Relaxed crystal structures

Ag3MoO3F3 (R3), relaxed in r2SCAN:
{"group": "R3", "cell": {"a": 5.918, "c": 13.725}, "sites": [["Ag", "3a", 0, 0, 0], ["Ag", "3a", 0, 0, 0.2258], ["Ag", "3a", 0, 0, 0.4858], ["Mo", "3a", 0, 0, 0.7522], ["O", "9b", 0.0285, 0.2842, 0.8062], ["F", "9b", 0.0928, 0.6929, 0.313]]}

AgCd2F5 (P3m1), relaxed in r2SCAN:
{"group": "P3m1", "cell": {"a": 3.754, "c": 9.732}, "sites": [["Cd", "1a", 0, 0, 0], ["Cd", "1b", "1/3", "2/3", 0.3314], ["Ag", "1c", "2/3", "1/3", 0.6533], ["F", "1b", "1/3", "2/3", 0.0665], ["F", "1a", 0, 0, 0.2321], ["F", "1c", "2/3", "1/3", 0.3922], ["F", "1b", "1/3", "2/3", 0.57], ["F", "1c", "2/3", "1/3", 0.8987]]}

Li4AgF5 (R-3m), relaxed in r2SCAN:
{"group": "R-3m", "cell": {"a": 2.878, "c": 38.142}, "sites": [["Ag", "3a", 0, 0, 0], ["Li", "6c", 0, 0, 0.1966], ["Li", "6c", 0, 0, 0.41], ["F", "6c", 0, 0, 0.1067], ["F", "6c", 0, 0, 0.2856], ["F", "3b", 0, 0, 0.5]]}
